Relaxed surfaces of Pd2Si (P-62m)

Miller indices refer to the conventional cell with roughly a = 6.4 Å, c = 3.5 Å. A slab's termination, or an adsorbate's site, needn't be the most stable one. Unless it was free, the lattice is the bulk crystal's, which may come from another functional.

A (11-21) slab (30 Pd and 15 Si atoms), relaxed in PBEsol with the first 13 atoms held:
45
Lattice="7.3257 0 0 -1.2203 7.2234 0 0 0 24.8964" pbc="T T F"
Pd 4.826 5.71 10.607
Si 3.257 3.853 10.679
Si 2.443 0.001 11.858
Si -0.406 2.409 11.858
Pd 4.985 0.64 12.11
Pd -0.199 5.022 12.11
Pd 2.136 2.527 12.535
Pd 4.826 3.411 12.484
Pd 2.56 5.327 12.484
Pd 0.349 0.413 12.966
Si 4.885 5.78 13.038
Si 4.071 1.927 14.218
Si 1.222 4.335 14.218
Pd 4.11 1.316 7.496
Si 5.613 3.666 7.45
Pd 0.613 4.272 7.496
Si 2.679 6.145 7.45
Pd 6.835 1.675 7.829
Pd 5.149 6.092 7.79
Pd 0.513 7.019 7.829
Si 1.808 2.139 8.021
Pd 3.363 3.979 8.206
Si 5.368 0.522 9.45
Si -0.38 5.379 9.45
Pd 5.482 3.025 9.856
Pd 2.069 5.91 9.856
Pd 3.16 1.484 10.09
Pd 0.937 3.363 10.09
Pd 0.496 0.587 10.216
Pd 6.568 2.555 14.513
Pd 1.425 6.902 14.513
Pd 5.392 0.016 14.821
Pd -0.882 5.32 14.821
Pd 3.746 4.432 14.893
Pd 1.954 2.312 15.271
Si 0.399 0.473 15.466
Pd 4.344 1.798 16.684
Si 5.808 3.929 16.703
Pd 1.05 4.583 16.684
Si 2.907 6.381 16.703
Pd 2.028 0.167 17.239
Pd -0.173 2.028 17.239
Pd 5.401 6.39 17.162
Si 2.142 2.535 17.672
Pd 3.649 4.318 17.667

A (20-21) slab (60 Pd and 30 Si atoms), relaxed in PBEsol:
90
Lattice="6.4604 0 0 0 17.7784 0 0 0 25.1492" pbc="T T F"
Pd 4.76 1.445 7.328
Pd 5.288 16.433 7.877
Si 3.17 5.297 8.102
Pd 2.097 7.495 8.073
Pd 0.904 0.415 8.162
Si 0.121 2.638 8.188
Pd 0.827 4.957 8.182
Si 3.352 11.515 8.209
Pd 4.176 13.78 8.218
Si 0.005 14.361 8.175
Pd 4.114 9.31 8.27
Pd 2.525 2.643 8.377
Si 3.242 0.102 8.51
Si 6.436 8.942 8.549
Pd 5.856 11.403 8.452
Pd 1.994 15.644 8.641
Pd 5.037 6.741 8.747
Pd 4.796 3.943 9.192
Pd 1.591 12.905 9.198
Pd 1.814 10.147 9.669
Si 0.049 16.796 9.918
Pd 5.294 1.216 10.02
Si 3.213 8.001 10.111
Si 6.388 5.371 10.344
Pd 4.104 16.447 10.326
Pd 0.794 7.625 10.438
Si 3.231 14.21 10.382
Pd 0.823 3.099 10.515
Pd 2.529 5.272 10.512
Pd 4.012 11.895 10.506
Pd 5.773 14.062 10.577
Si 3.238 2.839 10.721
Si 0.041 11.717 10.732
Pd 2.021 0.557 10.755
Pd 5.123 9.406 10.93
Pd 1.492 15.59 11.413
Pd 4.704 6.703 11.549
Pd 5.12 3.974 12.05
Pd 1.938 12.87 12.106
Si 6.401 1.705 12.211
Si 3.196 10.49 12.202
Pd 4.009 1.466 12.52
Pd 0.831 10.294 12.456
Si 3.188 16.963 12.492
Pd 5.76 16.977 12.5
Pd 0.779 5.748 12.629
Pd 2.53 8.016 12.65
Si 6.418 8.03 12.657
Pd 4.061 14.699 12.693
Si 3.171 5.509 12.938
Si 6.426 14.503 12.948
Pd 5.168 12.122 13.043
Pd 1.889 3.24 13.099
Pd 1.474 0.511 13.6
Pd 4.722 9.403 13.736
Pd 1.893 15.587 14.22
Si 0.008 4.375 14.428
Pd 5.251 6.657 14.394
Si 3.272 13.276 14.417
Pd 5.759 1.942 14.638
Pd 4.053 4.115 14.635
Pd 2.543 10.931 14.572
Pd 0.782 13.097 14.644
Pd 4.024 17.367 14.711
Si 3.158 1.843 14.805
Pd 0.874 8.546 14.823
Si 0.001 10.783 14.767
Si 6.444 16.992 15.038
Pd 2.064 5.998 15.129
Si 3.279 8.197 15.231
Pd 5.044 14.846 15.48
Pd 1.566 3.271 15.957
Pd 4.821 12.087 15.951
Pd 1.807 0.473 16.402
Pd 5.224 9.349 16.508
Si 0.012 7.112 16.639
Si 3.206 16.05 16.601
Pd 2.626 13.589 16.698
Pd 5.755 4.571 16.773
Pd 0.946 11.212 16.932
Si 0.122 13.478 16.94
Pd 0.884 15.682 16.879
Si 6.4 1.917 17.047
Pd 4.057 2.257 16.967
Si 3.351 4.576 16.961
Pd 4.134 6.799 16.987
Si 3.236 10.631 16.975
Pd 5.327 17.497 17.076
Pd 2.057 8.56 17.272
Pd 1.53 5.769 17.821

A (10-10) slab (18 Pd and 9 Si atoms), relaxed in PBEsol:
27
Lattice="3.4538 0 0 0 6.4604 0 0 0 29.8726" pbc="T T F"
Pd 0 4.876 7.335
Si 1.727 0.045 7.58
Pd 1.727 2.43 7.788
Pd 0 0.696 9.266
Si 0 3.214 9.257
Pd 1.727 4.909 9.468
Pd 1.727 2.316 10.786
Si 1.727 6.436 11.251
Pd 0 4.375 11.605
Pd 0 1.22 12.721
Si 1.727 3.18 13.063
Pd 1.727 5.559 13.463
Pd 1.727 1.667 14.936
Pd 0 3.865 14.936
Si 0 6.417 14.936
Pd 1.727 5.559 16.409
Si 1.727 3.18 16.809
Pd 0 1.22 17.152
Pd 0 4.375 18.268
Si 1.727 6.436 18.622
Pd 1.727 2.316 19.087
Pd 1.727 4.909 20.404
Pd 0 0.696 20.607
Si 0 3.214 20.616
Pd 1.727 2.43 22.084
Si 1.727 0.045 22.292
Pd 0 4.876 22.537

A (30-32) slab (54 Pd and 27 Si atoms), relaxed in PBEsol:
81
Lattice="6.4604 0 0 0 15.2503 0 0 0 24.9347" pbc="T T F"
Pd 0.756 0.13 7.23
Si 0.05 2.365 7.385
Pd 1.913 12.853 7.393
Pd 1.555 10.04 7.51
Si 3.063 15.12 7.535
Pd 2.544 2.251 7.585
Pd 0.894 4.604 7.713
Si 3.196 5.138 7.739
Pd 2.09 7.251 7.804
Pd 5.169 6.356 8.446
Pd 4.167 8.964 8.37
Si 3.342 11.163 8.513
Pd 4.78 3.578 8.559
Si 0.038 8.567 8.587
Pd 4.973 0.826 8.676
Pd 5.822 11.176 8.709
Si 0.018 13.634 8.692
Pd 4.138 13.452 8.909
Pd 0.761 2.353 9.712
Pd 1.871 15.031 9.764
Si 3.241 2.151 9.912
Si 6.428 4.672 9.911
Si 3.273 7.29 9.899
Pd 1.579 12.231 10.005
Pd 2.531 4.511 10.08
Pd 0.86 6.883 10.211
Pd 1.998 9.447 10.167
Pd 5.238 8.643 10.93
Pd 4.084 11.194 10.883
Pd 4.715 5.858 11.206
Si 6.452 10.916 11.162
Si 3.265 13.441 11.225
Pd 5.793 13.439 11.202
Si 6.445 0.775 11.261
Pd 4.105 0.446 11.4
Pd 5.128 3.065 11.426
Pd 2.05 2.227 12.179
Pd 0.804 4.759 12.219
Si 3.207 9.546 12.395
Si 3.207 4.534 12.54
Pd 2.528 7.04 12.467
Si 6.446 7.04 12.467
Pd 1.544 14.665 12.467
Pd 0.804 9.321 12.716
Pd 2.05 11.852 12.755
Pd 5.128 11.015 13.509
Pd 4.105 13.634 13.535
Si 3.265 0.638 13.71
Pd 5.793 0.641 13.733
Pd 4.715 8.222 13.729
Si 6.445 13.305 13.674
Si 6.452 3.164 13.773
Pd 5.238 5.437 14.004
Pd 4.084 2.885 14.052
Pd 0.86 7.197 14.723
Pd 1.998 4.632 14.768
Pd 1.579 1.848 14.929
Pd 2.531 9.569 14.854
Si 3.273 6.79 15.035
Si 6.428 9.408 15.024
Si 3.241 11.929 15.023
Pd 0.761 11.726 15.222
Pd 1.871 14.299 15.17
Pd 4.138 0.628 16.026
Si 0.018 0.446 16.243
Pd 5.822 2.903 16.226
Si 0.038 5.512 16.348
Pd 4.973 13.253 16.259
Si 3.342 2.917 16.422
Pd 4.78 10.502 16.375
Pd 5.169 7.724 16.489
Pd 4.167 5.115 16.565
Pd 2.09 6.828 17.131
Si 3.196 8.942 17.196
Pd 0.894 9.476 17.222
Pd 2.544 11.828 17.349
Pd 1.555 4.04 17.425
Si 3.063 14.21 17.4
Pd 1.913 1.227 17.541
Si 0.05 11.714 17.549
Pd 0.756 13.949 17.704
